Relaxed point defects in MgHf3B8 (P6/mmm)

Each is one defect in a periodic cell, named by the atoms that it adds and removes. Nearby atoms may have rearranged, and its site needn't be the most stable one. Unless it was free, the lattice is the bulk crystal's, which may come from another functional.

One interstitial H atom (B48HHf18Mg6), relaxed in r2SCAN with the lattice free:
73
Lattice="6.2567 -0.0003 6.9613 -3.1284 5.421 6.9611 -3.1284 -5.4216 6.9616" pbc="T T T"
Mg 0 -0.011 3.475
B 0.001 -1.818 5.218
B -1.568 -0.913 5.207
B 1.569 -0.912 5.213
B -1.57 0.898 5.212
B 1.566 0.895 5.211
B -0.004 1.802 5.218
Mg 0.001 0.001 6.948
Hf 3.132 -0.006 6.949
Hf -1.567 -2.718 6.964
Hf -1.563 2.703 6.955
Hf 1.563 2.702 6.951
B -1.564 -4.532 8.696
B -3.133 -3.621 8.693
B 0.002 -3.646 8.67
B -3.132 -1.814 8.692
B 0.002 -1.8 8.688
B 3.135 -1.813 8.693
B -1.586 -0.897 8.659
B 1.59 -0.897 8.657
B 4.69 -0.913 8.698
B -1.567 0.901 8.693
B 1.571 0.9 8.693
B 4.688 0.898 8.696
B -3.127 1.801 8.695
B 0.002 1.811 8.699
B 3.131 1.802 8.693
B -3.127 3.602 8.693
B 0.002 3.61 8.692
B -1.56 4.507 8.692
H 0.003 -1.749 10.058
Hf -1.581 -2.741 10.437
Hf 1.585 -2.74 10.439
Hf -3.118 -0.01 10.43
Hf 3.122 -0.009 10.436
Hf -4.687 2.704 10.435
Hf -1.563 2.713 10.435
Hf 1.567 2.713 10.436
Hf 4.691 2.703 10.437
Mg 0.001 0.098 10.46
B 1.568 -4.526 12.173
B 0.003 -3.62 12.177
B 3.138 -3.622 12.183
B -3.126 -1.816 12.174
B 0.002 -1.812 12.217
B 3.131 -1.816 12.177
B -4.683 -0.913 12.172
B -1.562 -0.912 12.179
B 1.564 -0.912 12.177
B -4.683 0.898 12.175
B -1.569 0.904 12.182
B 1.569 0.905 12.179
B -3.127 1.802 12.175
B 0.001 1.813 12.181
B 3.129 1.801 12.172
B 0 3.613 12.177
B 3.132 3.602 12.177
B 1.564 4.509 12.174
Hf 1.568 -2.717 13.912
Hf -3.125 -0.008 13.915
Mg 0.003 -0.005 13.92
Hf 3.127 -0.008 13.912
Hf -1.557 2.702 13.924
Hf 1.567 2.705 13.914
Mg 3.131 5.413 13.915
B 0.002 -1.821 15.66
B -1.564 -0.916 15.654
B 1.569 -0.915 15.66
B -1.561 0.89 15.657
B 1.572 0.899 15.659
B 0.008 1.802 15.656
Hf -3.127 0 17.395
Mg 0.004 -0.011 17.397
